Relaxed crystal structures

Ga2Ge (P4/mmm), relaxed in r2SCAN:
{"group": "P4/mmm", "cell": {"a": 2.676, "c": 8.01}, "sites": [["Ga", "2g", 0, 0, 0.3317], ["Ge", "1a", 0, 0, 0]]}

Ga2Ge (Pmma), relaxed in r2SCAN:
{"group": "Pmma", "cell": {"a": 4.151, "b": 3.914, "c": 14.765}, "sites": [["Ge", "2e", 0.25, 0, 0.0469], ["Ge", "2f", 0.25, 0.5, 0.1506], ["Ga", "2f", 0.75, 0.5, 0.2538], ["Ga", "2e", 0.25, 0, 0.2954], ["Ga", "2f", 0.25, 0.5, 0.4414], ["Ga", "2e", 0.75, 0, 0.4031]]}

Ga (I4/mmm), no spin, relaxed in r2SCAN:
{"group": "I4/mmm", "cell": {"a": 2.796, "c": 4.564}, "sites": [["Ga", "2a", 0, 0, 0]]}

Ga2Ge (Cmcm), relaxed in r2SCAN:
{"group": "Cmcm", "cell": {"a": 11.805, "b": 4.752, "c": 4.313}, "sites": [["Ge", "4c", 0, 0.1388, 0.25], ["Ga", "8g", 0.1907, 0.3506, 0.25]]}

Ga2Ge (Pmna), relaxed in r2SCAN:
{"group": "Pmna", "cell": {"a": 4.17, "b": 11.824, "c": 4.992}, "sites": [["Ge", "4h", 0, 0.0903, 0.1169], ["Ga", "4h", 0, 0.2798, 0.9073], ["Ga", "4h", 0, 0.4003, 0.4165]]}

Ga2Ge (P2/c), relaxed in r2SCAN:
{"group": "P2/c", "cell": {"a": 6.468, "b": 34.808, "c": 6.587, "beta": 90.3}, "sites": [["Ge", "4g", 0.9369, 0.0293, 0.9212], ["Ge", "4g", 0.5629, 0.0293, 0.9215], ["Ge", "4g", 0.0622, 0.0881, 0.0785], ["Ge", "4g", 0.4354, 0.0877, 0.0795], ["Ge", "4g", 0.9379, 0.1472, 0.924], ["Ge", "4g", 0.5607, 0.1463, 0.9251], ["Ga", "4g", 0.0472, 0.2112, 0.0485], ["Ga", "4g", 0.5532, 0.2133, 0.5284], ["Ga", "4g", 0.2887, 0.252, 0.3011], ["Ga", "4g", 0.7913, 0.2507, 0.7953], ["Ga", "4g", 0.2053, 0.3195, 0.204], ["Ga", "4g", 0.7056, 0.3187, 0.7064], ["Ga", "4g", 0.4557, 0.3585, 0.456], ["Ga", "4g", 0.955, 0.3586, 0.9548], ["Ga", "4g", 0.0447, 0.4263, 0.0452], ["Ga", "4g", 0.5444, 0.4263, 0.5452], ["Ga", "4g", 0.295, 0.4661, 0.2945], ["Ga", "4g", 0.795, 0.4661, 0.7943]]}

Ga2Ge (P2/m), relaxed in r2SCAN:
{"group": "P2/m", "cell": {"a": 6.514, "b": 11.767, "c": 6.511, "beta": 91.43}, "sites": [["Ge", "2m", 0.9433, 0, 0.6796], ["Ge", "2m", 0.5638, 0, 0.6836], ["Ga", "4o", 0.0463, 0.1916, 0.7967], ["Ga", "4o", 0.5615, 0.1943, 0.2711], ["Ga", "4o", 0.2929, 0.3118, 0.0558], ["Ga", "4o", 0.7765, 0.3019, 0.5528], ["Ge", "2n", 0.1775, 0.5, 0.9375], ["Ge", "2n", 0.8148, 0.5, 0.4414]]}

Ga2Ge (C2), relaxed in r2SCAN:
{"group": "C2", "cell": {"a": 13.628, "b": 7.808, "c": 28.345, "beta": 90.22}, "sites": [["Ge", "4c", 0.0845, -0.0027, 0.0141], ["Ge", "4c", 0.0838, 0.492, 0.0141], ["Ge", "4c", 0.3339, 0.2426, 0.0156], ["Ge", "4c", 0.3305, 0.7445, 0.0173], ["Ge", "4c", 0.0871, 0, 0.1014], ["Ge", "4c", 0.0845, 0.4978, 0.1001], ["Ge", "4c", 0.3325, 0.2346, 0.102], ["Ge", "4c", 0.332, 0.7415, 0.1044], ["Ge", "4c", 0.2499, -0.0122, 0.1389], ["Ge", "4c", 0.2496, 0.4856, 0.132], ["Ge", "4c", 0.5008, 0.2504, 0.1299], ["Ge", "4c", 0.5008, 0.7504, 0.1311], ["Ga", "4c", 0.2435, 0.3773, 0.2139], ["Ga", "4c", 0.517, 0.2979, 0.2161], ["Ga", "4c", 0.9828, 0.2955, 0.2172], ["Ga", "4c", 0.2474, 0.0578, 0.227], ["Ga", "4c", 0.5935, 0.0376, 0.2453], ["Ga", "4c", 0.9009, 0.0324, 0.2418], ["Ga", "4c", 0.2499, 0.549, 0.2973], ["Ga", "4c", 0.5834, 0.5411, 0.2818], ["Ga", "4c", 0.9124, 0.5397, 0.282], ["Ga", "4c", 0.248, 0.8656, 0.3089], ["Ga", "4c", 0.581, 0.8393, 0.3205], ["Ga", "4c", 0.9156, 0.8393, 0.3194], ["Ga", "4c", 0.2485, 0.3553, 0.3721], ["Ga", "4c", 0.5829, 0.3591, 0.3663], ["Ga", "4c", 0.914, 0.359, 0.3666], ["Ga", "4c", 0.2492, 0.0419, 0.3913], ["Ga", "4c", 0.583, 0.0508, 0.3961], ["Ga", "4c", 0.9156, 0.05, 0.3958], ["Ga", "4c", 0.2499, 0.5453, 0.4494], ["Ga", "4c", 0.5825, 0.5467, 0.4468], ["Ga", "4c", 0.9172, 0.5468, 0.447], ["Ga", "4c", 0.2498, 0.8583, 0.4713], ["Ga", "4c", 0.5837, 0.8562, 0.4741], ["Ga", "4c", 0.9159, 0.8562, 0.4742]]}

Ga2Ge (Cmce), relaxed in r2SCAN:
{"group": "Cmce", "cell": {"a": 5.07, "b": 21.966, "c": 4.281}, "sites": [["Ge", "8f", 0, 0.0523, 0.1199], ["Ga", "8f", 0, 0.1162, 0.6294], ["Ga", "8f", 0, 0.2202, 0.3978]]}

Ga2Ge (Pmna), no spin, relaxed in r2SCAN:
{"group": "Pmna", "cell": {"a": 4.149, "b": 35.431, "c": 5.06}, "sites": [["Ge", "4h", 0, 0.0294, 0.1241], ["Ge", "4h", 0, 0.0884, 0.8764], ["Ge", "4h", 0, 0.1478, 0.1179], ["Ga", "4h", 0, 0.2109, 0.9067], ["Ga", "4h", 0, 0.2513, 0.416], ["Ga", "4h", 0, 0.3182, 0.5785], ["Ga", "4h", 0, 0.3586, 0.0778], ["Ga", "4h", 0, 0.4258, 0.9211], ["Ga", "4h", 0, 0.4665, 0.4216]]}

Ga2Ge (Amm2), relaxed in r2SCAN:
{"group": "Amm2", "cell": {"a": 4.165, "b": 11.179, "c": 8.397}, "sites": [["Ga", "2a", 0, 0, 0], ["Ga", "2b", 0.5, 0, 0.4827], ["Ga", "4d", 0, 0.1926, 0.1781], ["Ga", "4e", 0.5, 0.135, 0.9407], ["Ge", "2a", 0, 0, 0.33], ["Ge", "4e", 0.5, 0.1842, 0.6496]]}

Ga (R-3m), no spin, relaxed in r2SCAN:
{"group": "R-3m", "cell": {"a": 4.107, "c": 17.914}, "sites": [["Ga", "6c", 0, 0, 0.0674], ["Ga", "6c", 0, 0, 0.2102]]}
